Relaxed structures: Pm-3m NbRh3(100) on Fm-3m Cu(100)

4 cells of NbRh3(100) on 9 of Cu(100), with [001] along [011]; the film is strained by −1.9% and −1.9% in the plane and +1.9% along its normal. The learned potential PET-MAD placed the film on the substrate, for up to three pairs of terminations. DFT then relaxed up to 6 Å on each side of the interface, with the rest of the substrate held and the rest of the film rigid, and the same atoms of each slab alone.

The interface (63 Cu, 12 Nb and 36 Rh atoms), relaxed in r2SCAN+rVV10:
111
Lattice="7.5718 0 0 0 7.5718 0 0 0 35.84" pbc="T T F"
Cu 0 2.523 6.705
Cu 2.524 2.523 6.705
Cu 5.048 2.523 6.705
Cu 0 5.047 6.705
Cu 2.524 5.047 6.705
Cu 5.048 5.047 6.705
Cu 0 7.57 6.705
Cu 2.524 7.57 6.705
Cu 5.048 7.57 6.705
Cu 1.261 1.261 8.422
Cu 3.785 1.261 8.422
Cu 6.309 1.261 8.422
Cu 1.261 3.784 8.422
Cu 3.785 3.784 8.422
Cu 6.309 3.784 8.422
Cu 1.261 6.308 8.422
Cu 3.785 6.308 8.422
Cu 6.309 6.308 8.422
Cu 0.001 0.001 10.2
Cu 2.525 0.001 10.2
Cu 5.048 0.001 10.2
Cu 0.001 2.525 10.2
Cu 2.525 2.525 10.2
Cu 5.048 2.525 10.2
Cu 0.001 5.049 10.2
Cu 2.525 5.049 10.2
Cu 5.048 5.049 10.2
Cu 1.262 1.262 11.954
Cu 3.786 1.262 11.954
Cu 6.31 1.262 11.954
Cu 1.262 3.786 11.954
Cu 3.786 3.786 11.954
Cu 6.31 3.786 11.954
Cu 1.262 6.31 11.954
Cu 3.786 6.31 11.954
Cu 6.31 6.31 11.954
Cu 5.048 0.006 13.724
Cu 2.526 2.526 13.729
Cu 5.048 2.516 13.724
Cu 7.571 2.526 13.729
Cu 0.006 5.049 13.724
Cu 2.517 5.049 13.724
Cu 5.048 5.048 13.734
Cu 2.526 7.57 13.73
Cu 7.569 7.57 13.731
Cu 1.263 1.264 15.429
Cu 3.831 1.26 15.537
Cu 6.267 1.261 15.537
Cu 1.262 3.833 15.537
Cu 3.762 3.761 15.465
Cu 6.334 3.763 15.467
Cu 1.26 6.268 15.538
Cu 3.763 6.331 15.47
Cu 6.33 6.331 15.471
Cu 5.044 5.037 17.055
Cu 0.036 0.041 17.216
Cu 2.487 0.039 17.215
Cu 0.039 2.492 17.215
Cu 2.49 2.49 17.214
Cu 5.051 2.648 17.386
Cu 2.653 5.052 17.389
Cu 7.436 5.053 17.393
Cu 5.048 7.43 17.396
Nb 1.265 1.267 19.464
Rh 3.205 3.207 19.461
Rh 6.896 3.206 19.462
Rh 3.202 6.9 19.464
Rh 6.899 6.901 19.466
Nb 5.05 1.265 19.593
Nb 1.263 5.053 19.592
Nb 5.052 5.056 19.576
Rh 3.146 1.268 21.377
Rh 6.955 1.268 21.378
Rh 1.265 3.148 21.376
Rh 1.265 6.958 21.379
Rh 5.05 3.161 21.458
Rh 3.158 5.053 21.458
Rh 6.942 5.053 21.458
Rh 5.05 6.945 21.458
Nb 1.264 1.267 23.433
Nb 5.05 1.268 23.42
Rh 3.146 3.15 23.403
Rh 6.955 3.15 23.404
Nb 1.264 5.054 23.419
Nb 5.05 5.053 23.438
Rh 3.147 6.957 23.404
Rh 6.954 6.957 23.404
Rh 3.157 1.268 25.355
Rh 6.943 1.268 25.355
Rh 1.265 3.16 25.356
Rh 5.051 3.16 25.356
Rh 3.157 5.053 25.355
Rh 6.943 5.053 25.355
Rh 1.265 6.946 25.356
Rh 5.051 6.946 25.356
Rh 3.158 3.16 27.326
Rh 6.944 3.16 27.326
Rh 3.158 6.946 27.326
Rh 6.944 6.946 27.326
Nb 1.264 1.267 27.362
Nb 5.049 1.267 27.362
Nb 1.264 5.053 27.362
Nb 5.049 5.053 27.362
Rh 3.16 1.267 29.17
Rh 6.946 1.267 29.17
Rh 1.267 3.161 29.17
Rh 5.053 3.161 29.17
Rh 3.16 5.053 29.17
Rh 6.946 5.053 29.17
Rh 1.267 6.947 29.17
Rh 5.053 6.947 29.17

The strained slab of Pm-3m NbRh3(100) alone (12 Nb and 36 Rh atoms), relaxed in r2SCAN+rVV10:
48
Lattice="7.5718 0 0 0 7.5718 0 0 0 23.04" pbc="T T F"
Rh 3.156 3.159 6.639
Rh 6.943 3.16 6.639
Rh 3.157 6.946 6.639
Rh 6.942 6.945 6.639
Nb 1.264 1.266 6.766
Nb 5.051 1.267 6.766
Nb 1.265 5.053 6.766
Nb 5.05 5.052 6.766
Rh 3.157 1.267 8.585
Rh 6.943 1.267 8.585
Rh 1.264 3.159 8.585
Rh 5.05 3.159 8.585
Rh 3.157 5.053 8.585
Rh 6.943 5.053 8.585
Rh 1.264 6.945 8.585
Rh 5.05 6.945 8.585
Nb 1.264 1.267 10.602
Nb 5.05 1.266 10.602
Rh 3.157 3.159 10.569
Rh 6.943 3.159 10.569
Nb 1.264 5.052 10.602
Nb 5.05 5.053 10.602
Rh 3.157 6.945 10.569
Rh 6.943 6.945 10.569
Rh 3.157 1.267 12.519
Rh 6.943 1.267 12.519
Rh 1.264 3.159 12.521
Rh 5.05 3.159 12.521
Rh 3.157 5.053 12.519
Rh 6.943 5.053 12.519
Rh 1.264 6.945 12.521
Rh 5.05 6.945 12.521
Nb 1.263 1.266 14.526
Nb 5.049 1.266 14.526
Rh 3.157 3.16 14.49
Rh 6.943 3.16 14.49
Nb 1.263 5.052 14.526
Nb 5.049 5.052 14.526
Rh 3.157 6.946 14.49
Rh 6.943 6.946 14.49
Rh 3.16 1.266 16.334
Rh 6.946 1.266 16.334
Rh 1.266 3.16 16.334
Rh 5.052 3.16 16.334
Rh 3.16 5.052 16.334
Rh 6.946 5.052 16.334
Rh 1.266 6.946 16.334
Rh 5.052 6.946 16.334

The interface (63 Cu, 12 Nb and 36 Rh atoms), relaxed in r2SCAN+rVV10:
111
Lattice="7.5718 0 0 0 7.5718 0 0 0 35.84" pbc="T T F"
Cu 0 2.523 6.743
Cu 2.524 2.523 6.743
Cu 5.048 2.523 6.743
Cu 0 5.047 6.743
Cu 2.524 5.047 6.743
Cu 5.048 5.047 6.743
Cu 0 7.57 6.743
Cu 2.524 7.57 6.743
Cu 5.048 7.57 6.743
Cu 1.261 1.261 8.461
Cu 3.785 1.261 8.461
Cu 6.309 1.261 8.461
Cu 1.261 3.784 8.461
Cu 3.785 3.784 8.461
Cu 6.309 3.784 8.461
Cu 1.261 6.308 8.461
Cu 3.785 6.308 8.461
Cu 6.309 6.308 8.461
Cu 0.001 0.001 10.239
Cu 2.525 0.001 10.239
Cu 5.048 0.001 10.239
Cu 0.001 2.525 10.239
Cu 2.525 2.525 10.239
Cu 5.048 2.525 10.239
Cu 0.001 5.049 10.239
Cu 2.525 5.049 10.239
Cu 5.048 5.049 10.239
Cu 1.262 1.262 11.992
Cu 3.786 1.262 11.992
Cu 6.31 1.262 11.992
Cu 1.262 3.786 11.992
Cu 3.786 3.786 11.992
Cu 6.31 3.786 11.992
Cu 1.262 6.31 11.992
Cu 3.786 6.31 11.992
Cu 6.31 6.31 11.992
Cu 0.001 0.003 13.787
Cu 2.515 0.002 13.778
Cu 5.06 0.002 13.778
Cu 0.001 2.519 13.778
Cu 2.521 2.519 13.768
Cu 5.051 2.52 13.769
Cu 0.001 5.062 13.779
Cu 2.519 5.051 13.771
Cu 5.054 5.053 13.771
Cu 3.786 1.283 15.533
Cu 1.281 3.795 15.519
Cu 6.294 3.799 15.509
Cu 3.791 6.298 15.494
Cu 1.258 1.254 15.572
Cu 6.317 1.25 15.571
Cu 3.781 3.764 15.55
Cu 1.24 6.327 15.585
Cu 6.339 6.332 15.59
Cu 7.561 2.597 17.214
Cu 2.59 7.547 17.247
Cu 5.078 2.521 17.328
Cu 0.002 4.995 17.312
Cu 2.542 5.059 17.268
Cu 5.037 5.054 17.259
Cu 4.994 7.556 17.265
Cu 2.486 2.505 17.357
Cu 0.023 0.091 17.548
Rh 1.894 4.026 19.435
Rh 5.796 4.024 19.409
Rh 3.839 5.985 19.355
Rh 1.907 0.262 19.542
Rh 5.778 0.262 19.537
Rh 3.84 2.105 19.468
Rh 0.06 5.965 19.542
Rh 0.061 2.103 19.559
Nb 1.952 2.151 21.326
Nb 5.735 2.154 21.318
Rh 3.844 4.041 21.301
Nb 1.965 5.924 21.291
Nb 5.721 5.92 21.282
Rh 3.843 0.249 21.374
Rh 0.057 4.035 21.387
Rh 0.057 0.252 21.456
Rh 1.957 0.248 23.345
Rh 5.729 0.248 23.342
Rh 3.844 2.15 23.338
Rh 1.958 4.04 23.336
Rh 5.729 4.04 23.334
Rh 0.056 5.924 23.338
Rh 3.844 5.924 23.329
Rh 0.057 2.15 23.351
Rh 0.058 0.251 25.29
Rh 3.844 0.251 25.29
Nb 1.95 2.145 25.257
Nb 5.736 2.145 25.257
Rh 0.058 4.037 25.29
Rh 3.844 4.037 25.29
Nb 1.95 5.931 25.257
Nb 5.736 5.931 25.257
Rh 1.951 0.25 27.27
Rh 5.737 0.25 27.27
Rh 0.056 2.143 27.269
Rh 3.842 2.143 27.269
Rh 1.951 4.036 27.27
Rh 5.737 4.036 27.27
Rh 0.056 5.929 27.269
Rh 3.842 5.929 27.269
Rh 0.06 0.25 29.153
Rh 3.846 0.25 29.153
Nb 1.952 2.144 29.163
Nb 5.738 2.144 29.163
Rh 0.06 4.035 29.153
Rh 3.846 4.035 29.153
Nb 1.952 5.93 29.163
Nb 5.738 5.93 29.163

The strained slab of Pm-3m NbRh3(100) alone (12 Nb and 36 Rh atoms), relaxed in r2SCAN+rVV10:
48
Lattice="7.5718 0 0 0 7.5718 0 0 0 23.04" pbc="T T F"
Rh 1.956 0.262 6.667
Rh 5.742 0.262 6.667
Rh 0.063 2.154 6.666
Rh 3.849 2.154 6.666
Rh 1.956 4.048 6.667
Rh 5.742 4.048 6.667
Rh 0.063 5.94 6.666
Rh 3.849 5.94 6.666
Nb 1.955 2.155 8.469
Nb 5.741 2.155 8.469
Nb 1.955 5.94 8.469
Nb 5.741 5.94 8.469
Rh 0.063 0.262 8.563
Rh 3.849 0.262 8.563
Rh 0.063 4.048 8.563
Rh 3.849 4.048 8.563
Rh 1.956 0.261 10.511
Rh 5.742 0.261 10.511
Rh 0.063 2.155 10.511
Rh 3.849 2.155 10.511
Rh 1.956 4.048 10.511
Rh 5.742 4.048 10.511
Rh 0.063 5.94 10.511
Rh 3.849 5.94 10.511
Nb 1.955 2.155 12.43
Nb 5.741 2.155 12.43
Nb 1.955 5.941 12.43
Nb 5.741 5.941 12.43
Rh 0.063 0.261 12.462
Rh 3.849 0.261 12.462
Rh 0.063 4.047 12.462
Rh 3.849 4.047 12.462
Rh 1.956 0.26 14.443
Rh 5.742 0.26 14.443
Rh 0.061 2.153 14.441
Rh 3.847 2.153 14.441
Rh 1.956 4.046 14.443
Rh 5.742 4.046 14.443
Rh 0.061 5.939 14.441
Rh 3.847 5.939 14.441
Rh 0.066 0.26 16.326
Rh 3.852 0.26 16.326
Nb 1.957 2.155 16.336
Nb 5.743 2.155 16.336
Rh 0.066 4.046 16.326
Rh 3.852 4.046 16.326
Nb 1.957 5.941 16.336
Nb 5.743 5.941 16.336
